Relaxed structures: I-42d AgAlSe2(101) on P63/mmc WSe2(0001)

3 cells of AgAlSe2(101) on 11 of WSe2(0001), with [010] along [1-100]; the film is strained by −2.5% and −4.4% in the plane and +3.9% along its normal. The learned potential PET-MAD placed the film on the substrate, for up to three pairs of terminations. DFT then relaxed up to 6 Å on each side of the interface, with the rest of the substrate held and the rest of the film rigid, and the same atoms of each slab alone.

The interface (24 Ag, 24 Al, 136 Se and 44 W atoms), relaxed in r2SCAN+rVV10:
228
Lattice="0 5.7146 0 -18.1462 -2.8573 0 0 0 60.48" pbc="T T F"
Se -16.49 -1.912 7.043
Se -13.191 -1.912 7.043
Se -18.14 0.946 7.043
Se -14.841 0.946 7.043
Se -11.541 0.946 7.043
Se -8.242 0.946 7.043
Se -4.943 0.946 7.043
Se -1.643 0.946 7.043
Se -9.892 3.803 7.043
Se -6.592 3.803 7.043
Se -3.293 3.803 7.043
W -18.142 -0.959 8.706
W -14.843 -0.959 8.706
W -11.544 -0.959 8.706
W -8.245 -0.959 8.706
W -16.493 1.898 8.706
W -13.194 1.898 8.706
W -9.894 1.898 8.706
W -6.595 1.898 8.706
W -3.296 1.898 8.706
W -4.945 4.755 8.706
W -1.646 4.755 8.706
Se -16.493 -1.912 10.367
Se -13.193 -1.912 10.367
Se -18.142 0.945 10.367
Se -14.843 0.945 10.367
Se -11.544 0.945 10.367
Se -8.245 0.945 10.367
Se -4.945 0.945 10.367
Se -1.646 0.945 10.367
Se -9.894 3.802 10.367
Se -6.595 3.803 10.367
Se -3.296 3.803 10.367
Se -14.847 -0.952 13.683
Se -11.548 -0.952 13.683
Se -8.248 -0.952 13.683
Se -16.497 1.905 13.683
Se -13.197 1.905 13.683
Se -9.898 1.905 13.683
Se -6.599 1.905 13.683
Se -3.299 1.905 13.683
Se 0 1.905 13.683
Se -4.949 4.762 13.683
Se -1.65 4.762 13.683
W -16.497 -1.905 15.349
W -13.197 -1.905 15.349
W -14.847 0.952 15.349
W -11.548 0.952 15.349
W -8.248 0.952 15.349
W -4.949 0.952 15.349
W -1.65 0.952 15.349
W -9.898 3.81 15.349
W -6.599 3.81 15.349
W -3.299 3.81 15.349
W 0 3.81 15.349
Se -14.847 -0.952 17.015
Se -11.548 -0.952 17.015
Se -8.248 -0.952 17.015
Se -16.497 1.905 17.015
Se -13.197 1.905 17.015
Se -9.898 1.905 17.015
Se -6.599 1.905 17.015
Se -3.299 1.905 17.015
Se 0 1.905 17.015
Se -4.949 4.762 17.015
Se -1.65 4.762 17.015
Se -16.497 -1.905 20.225
Se -13.197 -1.905 20.225
Se -14.847 0.952 20.225
Se -11.548 0.952 20.225
Se -8.248 0.952 20.225
Se -4.949 0.952 20.225
Se -1.65 0.952 20.225
Se -9.898 3.81 20.225
Se -6.599 3.81 20.225
Se -3.299 3.81 20.225
Se 0 3.81 20.225
W -14.847 -0.952 21.891
W -11.548 -0.952 21.891
W -8.248 -0.952 21.891
W -16.497 1.905 21.891
W -13.197 1.905 21.891
W -9.898 1.905 21.891
W -6.599 1.905 21.891
W -3.299 1.905 21.891
W 0 1.905 21.891
W -4.949 4.762 21.891
W -1.65 4.762 21.891
Se -16.497 -1.905 23.557
Se -13.197 -1.905 23.557
Se -14.847 0.952 23.557
Se -11.548 0.952 23.557
Se -8.248 0.952 23.557
Se -4.949 0.952 23.557
Se -1.65 0.952 23.557
Se -9.898 3.81 23.557
Se -6.599 3.81 23.557
Se -3.299 3.81 23.557
Se 0 3.81 23.557
Se -14.87 -0.897 26.839
Se -11.559 -0.903 26.825
Se -8.251 -0.911 26.824
Se -9.912 1.946 26.82
Se -13.213 1.954 26.83
Se -6.606 1.953 26.833
Se -4.954 4.811 26.842
Se -16.509 1.968 26.855
Se -3.301 1.961 26.854
Se -0.013 1.964 26.858
Se -1.664 4.825 26.855
W -16.504 -1.844 28.525
W -13.212 -1.849 28.49
W -14.854 1.004 28.508
W -11.558 1.003 28.497
W -8.267 0.993 28.487
W -4.957 1.004 28.503
W -1.661 1.011 28.529
W -9.903 3.85 28.484
W -6.61 3.86 28.505
W -3.312 3.863 28.52
W -0.013 3.877 28.515
Se -11.546 -0.917 30.144
Se -6.625 1.939 30.149
Se -14.844 -0.895 30.186
Se -8.268 -0.905 30.165
Se -16.496 1.954 30.187
Se -13.204 1.972 30.152
Se -9.908 1.952 30.166
Se -3.323 1.958 30.198
Se -0.007 1.986 30.173
Se -4.965 4.824 30.172
Se -1.67 4.816 30.19
Se -6.285 3.525 33.135
Se -0.36 0.635 33.163
Se -12.362 0.663 33.154
Ag -16.878 1.57 33.158
Ag -4.638 1.668 33.366
Ag -10.838 -1.256 33.499
Ag -13.596 -1.257 34.342
Ag -7.418 1.562 34.303
Ag -1.417 4.377 34.372
Se -15.932 -0.068 34.854
Se -3.768 -0.104 34.918
Se -9.796 2.714 34.931
Al -17.834 -1.488 35.278
Al -11.765 1.378 35.301
Al -5.717 4.251 35.289
Se -7.515 -0.176 36.184
Se -13.565 2.673 36.183
Se -1.446 2.662 36.247
Al -15.466 1.354 36.729
Al -9.415 4.222 36.747
Al -3.372 1.371 36.752
Se -5.167 2.846 37.141
Se -17.235 2.851 37.134
Se -11.219 -0.03 37.153
Ag -13.144 -1.427 38.24
Ag -7.082 1.442 38.243
Ag -1.002 4.341 38.265
Se -15.151 0.15 38.783
Se -3.054 0.15 38.783
Se -9.102 3.008 38.783
Ag -17.031 -1.573 39.407
Ag -10.982 1.284 39.407
Ag -4.933 4.142 39.407
Se -6.841 -0.048 40.367
Se -12.89 2.809 40.367
Se -0.793 2.809 40.367
Al -14.696 1.352 40.795
Al -2.599 1.352 40.795
Al -8.647 4.21 40.795
Se -10.493 -0.208 41.506
Se -16.542 2.649 41.506
Se -4.444 2.649 41.506
Al -12.342 -1.506 42.206
Al -6.294 1.351 42.206
Al -0.245 4.208 42.206
Se -14.151 -0.052 42.632
Se -2.054 -0.052 42.632
Se -8.102 2.805 42.632
Ag -16.067 -1.559 43.598
Ag -10.019 1.299 43.598
Ag -3.97 4.156 43.598
Se -17.957 0.15 44.222
Se -5.86 0.15 44.222
Se -11.908 3.008 44.222
Ag -13.788 1.284 44.846
Ag -1.69 1.285 44.846
Ag -7.739 4.142 44.846
Se -9.647 -0.048 45.806
Se -15.696 2.809 45.806
Se -3.598 2.809 45.806
Al -11.453 -1.505 46.234
Al -17.502 1.352 46.234
Al -5.404 1.352 46.234
Se -13.299 -0.208 46.945
Se -7.25 2.649 46.945
Se -1.201 5.506 46.945
Al -15.148 -1.506 47.646
Al -9.099 1.351 47.646
Al -3.051 4.208 47.646
Se -16.957 -0.052 48.071
Se -4.859 -0.052 48.071
Se -10.908 2.805 48.071
Ag -12.87 1.349 49.054
Ag -0.773 1.349 49.054
Ag -6.822 4.206 49.054
Se -8.733 0.165 49.673
Se -14.782 3.022 49.673
Se -2.684 3.022 49.673
Ag -16.437 1.059 50.363
Ag -4.339 1.059 50.363
Ag -10.388 3.916 50.363
Se -12.39 -0.194 51.095
Se -6.341 2.663 51.095
Se -0.292 5.52 51.095
Al -14.317 -1.511 51.732
Al -8.268 1.347 51.732
Al -2.22 4.204 51.732
Al -18.088 -1.12 52.341
Al -12.039 1.737 52.341
Al -5.99 4.594 52.341
Se -16.013 -0.121 52.64
Se -3.916 -0.121 52.64
Se -9.964 2.736 52.64
Se -7.726 -0.143 53.457
Se -13.775 2.714 53.457
Se -1.677 2.714 53.457

The strained slab of I-42d AgAlSe2(101) alone (24 Ag, 24 Al and 48 Se atoms), relaxed in r2SCAN+rVV10:
96
Lattice="0 5.7146 0 -18.1462 -2.8573 0 0 0 33.6" pbc="T T F"
Se -12.347 0.658 6.583
Se -0.252 0.659 6.584
Se -6.297 3.517 6.584
Ag -10.828 -1.183 7.179
Ag -16.875 1.678 7.177
Ag -4.777 1.676 7.18
Ag -13.586 -1.216 7.854
Ag -7.536 1.643 7.855
Ag -1.485 4.498 7.858
Se -15.924 -0.149 8.54
Se -3.825 -0.15 8.543
Se -9.875 2.706 8.543
Al -17.893 -1.523 8.784
Al -11.843 1.332 8.784
Al -5.794 4.191 8.785
Se -7.583 -0.2 9.663
Se -13.63 2.656 9.663
Se -1.532 2.657 9.668
Al -9.479 -1.478 10.331
Al -15.527 1.379 10.331
Al -3.431 1.38 10.332
Se -11.291 -0.017 10.705
Se -17.337 2.842 10.704
Se -5.242 2.841 10.705
Ag -13.186 -1.505 11.751
Ag -7.137 1.352 11.751
Ag -1.084 4.215 11.754
Se -15.145 0.149 12.338
Se -3.048 0.149 12.338
Se -9.096 3.007 12.338
Ag -17.025 -1.574 12.962
Ag -10.976 1.284 12.962
Ag -4.927 4.141 12.962
Se -6.835 -0.049 13.922
Se -12.884 2.808 13.922
Se -0.786 2.808 13.922
Al -14.69 1.351 14.349
Al -2.592 1.351 14.349
Al -8.641 4.208 14.349
Se -10.487 -0.209 15.061
Se -16.535 2.648 15.061
Se -4.438 2.648 15.061
Al -12.336 -1.508 15.761
Al -6.287 1.35 15.761
Al -0.239 4.207 15.761
Se -14.145 -0.053 16.186
Se -2.047 -0.053 16.186
Se -8.096 2.804 16.186
Ag -16.061 -1.56 17.153
Ag -10.012 1.298 17.153
Ag -3.964 4.155 17.153
Se -17.951 0.149 17.777
Se -5.853 0.149 17.777
Se -11.902 3.007 17.777
Ag -13.782 1.284 18.401
Ag -1.684 1.284 18.401
Ag -7.733 4.141 18.401
Se -9.641 -0.049 19.361
Se -15.69 2.808 19.361
Se -3.592 2.808 19.361
Al -11.447 -1.506 19.788
Al -17.496 1.351 19.788
Al -5.398 1.351 19.788
Se -13.292 -0.209 20.5
Se -7.244 2.648 20.5
Se -1.195 5.505 20.5
Al -15.142 -1.508 21.2
Al -9.093 1.35 21.2
Al -3.044 4.207 21.2
Se -16.951 -0.053 21.625
Se -4.853 -0.053 21.625
Se -10.902 2.804 21.625
Ag -12.864 1.348 22.608
Ag -0.767 1.348 22.608
Ag -6.815 4.205 22.608
Se -8.727 0.164 23.227
Se -14.775 3.021 23.227
Se -2.678 3.021 23.227
Ag -16.431 1.058 23.918
Ag -4.333 1.058 23.918
Ag -10.382 3.915 23.918
Se -12.384 -0.195 24.649
Se -6.335 2.662 24.649
Se -0.286 5.519 24.649
Al -14.311 -1.512 25.287
Al -8.262 1.346 25.287
Al -2.213 4.203 25.287
Al -18.081 -1.121 25.895
Al -12.033 1.736 25.895
Al -5.984 4.593 25.895
Se -16.007 -0.122 26.195
Se -3.909 -0.122 26.195
Se -9.958 2.735 26.195
Se -7.72 -0.144 27.012
Se -13.768 2.713 27.012
Se -1.671 2.713 27.012

The interface (24 Ag, 24 Al, 136 Se and 44 W atoms), relaxed in r2SCAN+rVV10:
228
Lattice="0 5.7146 0 -18.1462 -2.8573 0 0 0 60.48" pbc="T T F"
Se -16.49 -1.912 6.93
Se -13.191 -1.912 6.93
Se -18.14 0.946 6.93
Se -14.841 0.946 6.93
Se -11.541 0.946 6.93
Se -8.242 0.946 6.93
Se -4.943 0.946 6.93
Se -1.643 0.946 6.93
Se -9.892 3.803 6.93
Se -6.592 3.803 6.93
Se -3.293 3.803 6.93
W -18.142 -0.959 8.593
W -14.843 -0.959 8.593
W -11.544 -0.959 8.593
W -8.245 -0.959 8.593
W -16.493 1.898 8.593
W -13.194 1.898 8.593
W -9.894 1.898 8.593
W -6.595 1.898 8.593
W -3.296 1.898 8.593
W -4.945 4.755 8.593
W -1.646 4.755 8.593
Se -16.493 -1.912 10.254
Se -13.193 -1.912 10.254
Se -18.142 0.945 10.254
Se -14.843 0.945 10.254
Se -11.544 0.945 10.254
Se -8.245 0.945 10.254
Se -4.945 0.945 10.254
Se -1.646 0.945 10.254
Se -9.894 3.802 10.254
Se -6.595 3.803 10.254
Se -3.296 3.803 10.254
Se -14.847 -0.952 13.57
Se -11.548 -0.952 13.57
Se -8.248 -0.952 13.57
Se -16.497 1.905 13.57
Se -13.197 1.905 13.57
Se -9.898 1.905 13.57
Se -6.599 1.905 13.57
Se -3.299 1.905 13.57
Se 0 1.905 13.57
Se -4.949 4.762 13.57
Se -1.65 4.762 13.57
W -16.497 -1.905 15.236
W -13.197 -1.905 15.236
W -14.847 0.952 15.236
W -11.548 0.952 15.236
W -8.248 0.952 15.236
W -4.949 0.952 15.236
W -1.65 0.952 15.236
W -9.898 3.81 15.236
W -6.599 3.81 15.236
W -3.299 3.81 15.236
W 0 3.81 15.236
Se -14.847 -0.952 16.902
Se -11.548 -0.952 16.902
Se -8.248 -0.952 16.902
Se -16.497 1.905 16.902
Se -13.197 1.905 16.902
Se -9.898 1.905 16.902
Se -6.599 1.905 16.902
Se -3.299 1.905 16.902
Se 0 1.905 16.902
Se -4.949 4.762 16.902
Se -1.65 4.762 16.902
Se -16.497 -1.905 20.112
Se -13.197 -1.905 20.112
Se -14.847 0.952 20.112
Se -11.548 0.952 20.112
Se -8.248 0.952 20.112
Se -4.949 0.952 20.112
Se -1.65 0.952 20.112
Se -9.898 3.81 20.112
Se -6.599 3.81 20.112
Se -3.299 3.81 20.112
Se 0 3.81 20.112
W -14.847 -0.952 21.778
W -11.548 -0.952 21.778
W -8.248 -0.952 21.778
W -16.497 1.905 21.778
W -13.197 1.905 21.778
W -9.898 1.905 21.778
W -6.599 1.905 21.778
W -3.299 1.905 21.778
W 0 1.905 21.778
W -4.949 4.762 21.778
W -1.65 4.762 21.778
Se -16.497 -1.905 23.444
Se -13.197 -1.905 23.444
Se -14.847 0.952 23.444
Se -11.548 0.952 23.444
Se -8.248 0.952 23.444
Se -4.949 0.952 23.444
Se -1.65 0.952 23.444
Se -9.898 3.81 23.444
Se -6.599 3.81 23.444
Se -3.299 3.81 23.444
Se 0 3.81 23.444
Se -14.864 -0.935 26.735
Se -11.57 -0.925 26.737
Se -8.273 -0.919 26.731
Se -16.518 1.919 26.733
Se -13.22 1.93 26.739
Se -9.919 1.936 26.733
Se -6.622 1.934 26.727
Se -3.322 1.926 26.724
Se -0.016 1.921 26.73
Se -4.968 4.79 26.724
Se -1.668 4.778 26.724
W -16.513 -1.891 28.399
W -13.217 -1.88 28.41
W -14.872 0.968 28.401
W -11.566 0.983 28.4
W -8.269 0.985 28.401
W -4.97 0.979 28.394
W -1.674 0.968 28.388
W -9.917 3.839 28.401
W -6.619 3.844 28.389
W -3.319 3.83 28.391
W -0.023 3.827 28.401
Se -0.024 1.91 30.05
Se -14.87 -0.934 30.077
Se -11.562 -0.916 30.062
Se -8.265 -0.922 30.068
Se -16.521 1.92 30.069
Se -13.225 1.92 30.064
Se -9.917 1.937 30.071
Se -6.617 1.949 30.05
Se -3.318 1.926 30.062
Se -4.965 4.785 30.055
Se -1.677 4.785 30.06
Se -6.168 0.451 33.215
Se -12.24 3.34 33.201
Se -0.13 3.365 33.2
Se -16.07 -2.337 33.889
Se -10.019 0.502 33.884
Se -3.975 3.366 33.893
Al -7.96 -0.515 34.243
Al -1.902 2.375 34.245
Al -14.011 2.361 34.254
Al -11.703 -0.843 34.891
Al -17.753 2.033 34.898
Al -5.653 2.005 34.893
Se -13.648 0.446 35.522
Se -1.552 0.462 35.522
Se -7.604 3.287 35.518
Ag -15.655 -1.208 36.182
Ag -9.617 1.638 36.178
Ag -3.554 4.509 36.179
Se -17.235 0.843 36.922
Se -5.144 0.831 36.929
Se -11.188 3.694 36.924
Ag -7.072 -0.848 37.521
Ag -13.113 2.019 37.529
Ag -1.011 2.025 37.534
Se -15.08 -2.221 38.521
Se -9.031 0.637 38.521
Se -2.982 3.494 38.521
Al -10.837 -0.82 38.949
Al -16.886 2.037 38.949
Al -4.788 2.037 38.949
Se -12.683 0.476 39.66
Se -0.585 0.476 39.66
Se -6.634 3.334 39.66
Al -14.532 -0.822 40.361
Al -8.483 2.035 40.361
Al -2.435 4.893 40.361
Se -16.341 0.632 40.786
Se -4.244 0.632 40.786
Se -10.292 3.49 40.786
Ag -6.16 -0.874 41.752
Ag -12.209 1.983 41.752
Ag -0.111 1.983 41.752
Se -14.098 -2.022 42.377
Se -8.05 0.835 42.377
Se -2.001 3.692 42.377
Ag -9.929 -0.888 43.001
Ag -15.978 1.969 43.001
Ag -3.88 1.969 43.001
Se -17.886 -2.221 43.96
Se -11.837 0.637 43.96
Se -5.788 3.494 43.96
Al -13.643 -0.82 44.388
Al -7.594 2.037 44.388
Al -1.546 4.894 44.388
Se -15.489 0.476 45.099
Se -3.391 0.476 45.099
Se -9.44 3.334 45.099
Al -17.338 -0.822 45.8
Al -5.24 -0.822 45.8
Al -11.289 2.035 45.8
Se -7.049 0.632 46.225
Se -13.098 3.49 46.225
Se -1 3.49 46.225
Ag -8.966 -0.874 47.192
Ag -15.014 1.983 47.192
Ag -2.917 1.983 47.192
Se -16.904 -2.022 47.816
Se -10.855 0.835 47.816
Se -4.806 3.692 47.816
Ag -12.735 -0.888 48.44
Ag -6.686 1.969 48.44
Ag -0.637 4.827 48.44
Se -14.645 0.641 49.413
Se -2.547 0.641 49.413
Se -8.596 3.499 49.413
Al -16.463 -0.806 49.815
Al -10.414 2.051 49.815
Al -4.365 4.908 49.815
Se -6.253 0.46 50.528
Se -12.302 3.317 50.528
Se -0.204 3.317 50.528
Al -8.058 -0.883 51.349
Al -14.107 1.974 51.349
Al -2.009 1.974 51.349
Se -16.076 -2.362 51.579
Se -10.027 0.495 51.579
Se -3.978 3.353 51.579
Ag -12.377 -0.519 52.301
Ag -6.329 2.338 52.301
Ag -0.28 5.196 52.301
Ag -15.152 -0.505 52.928
Ag -9.103 2.352 52.928
Ag -3.055 5.21 52.928
Se -13.634 1.321 53.567
Se -1.536 1.321 53.567
Se -7.585 4.179 53.567

The strained slab of I-42d AgAlSe2(101) alone (24 Ag, 24 Al and 48 Se atoms), relaxed in r2SCAN+rVV10:
96
Lattice="0 5.7146 0 -18.1462 -2.8573 0 0 0 33.6" pbc="T T F"
Se -6.197 0.543 6.588
Se -12.249 3.4 6.588
Se -0.148 3.4 6.587
Se -16.056 -2.307 7.381
Se -10.005 0.549 7.382
Se -3.956 3.407 7.382
Al -7.932 -0.449 7.695
Al -13.983 2.407 7.694
Al -1.882 2.409 7.694
Al -11.699 -0.826 8.316
Al -17.747 2.03 8.315
Al -5.65 2.031 8.316
Se -13.63 0.484 8.951
Se -1.531 0.484 8.951
Se -7.581 3.341 8.951
Ag -15.637 -1.147 9.66
Ag -9.588 1.71 9.661
Ag -3.538 4.568 9.66
Se -17.269 0.851 10.36
Se -5.171 0.851 10.36
Se -11.22 3.708 10.36
Ag -7.076 -0.838 10.992
Ag -13.125 2.019 10.992
Ag -1.028 2.019 10.992
Se -15.098 -2.226 11.969
Se -9.05 0.631 11.969
Se -3.001 3.488 11.969
Al -10.856 -0.826 12.396
Al -16.904 2.032 12.396
Al -4.807 2.032 12.396
Se -12.701 0.471 13.108
Se -0.604 0.471 13.108
Se -6.652 3.328 13.108
Al -14.551 -0.827 13.808
Al -8.502 2.03 13.808
Al -2.453 4.887 13.808
Se -16.36 0.627 14.233
Se -4.262 0.627 14.233
Se -10.311 3.484 14.233
Ag -6.178 -0.879 15.2
Ag -12.227 1.978 15.2
Ag -0.13 1.978 15.2
Se -14.117 -2.028 15.824
Se -8.068 0.83 15.824
Se -2.019 3.687 15.824
Ag -9.948 -0.893 16.448
Ag -15.996 1.964 16.448
Ag -3.899 1.964 16.448
Se -17.904 -2.226 17.408
Se -11.855 0.631 17.408
Se -5.807 3.488 17.408
Al -13.662 -0.826 17.835
Al -7.613 2.032 17.835
Al -1.564 4.889 17.835
Se -15.507 0.471 18.547
Se -3.409 0.471 18.547
Se -9.458 3.328 18.547
Al -17.357 -0.827 19.247
Al -5.259 -0.827 19.247
Al -11.308 2.03 19.247
Se -7.068 0.627 19.672
Se -13.117 3.484 19.672
Se -1.019 3.484 19.672
Ag -8.984 -0.879 20.639
Ag -15.033 1.978 20.639
Ag -2.935 1.978 20.639
Se -16.922 -2.028 21.263
Se -10.874 0.83 21.263
Se -4.825 3.687 21.263
Ag -12.753 -0.893 21.887
Ag -6.705 1.964 21.887
Ag -0.656 4.821 21.887
Se -14.663 0.636 22.86
Se -2.566 0.636 22.86
Se -8.614 3.493 22.86
Al -16.481 -0.812 23.262
Al -10.432 2.046 23.262
Al -4.384 4.903 23.262
Se -6.272 0.455 23.975
Se -12.32 3.312 23.975
Se -0.223 3.312 23.975
Al -8.076 -0.888 24.796
Al -14.125 1.969 24.796
Al -2.028 1.969 24.796
Se -16.094 -2.367 25.027
Se -10.046 0.49 25.027
Se -3.997 3.347 25.027
Ag -12.396 -0.525 25.748
Ag -6.347 2.333 25.748
Ag -0.298 5.19 25.748
Ag -15.171 -0.51 26.376
Ag -9.122 2.347 26.376
Ag -3.073 5.204 26.376
Se -13.652 1.316 27.015
Se -1.555 1.316 27.015
Se -7.604 4.173 27.015
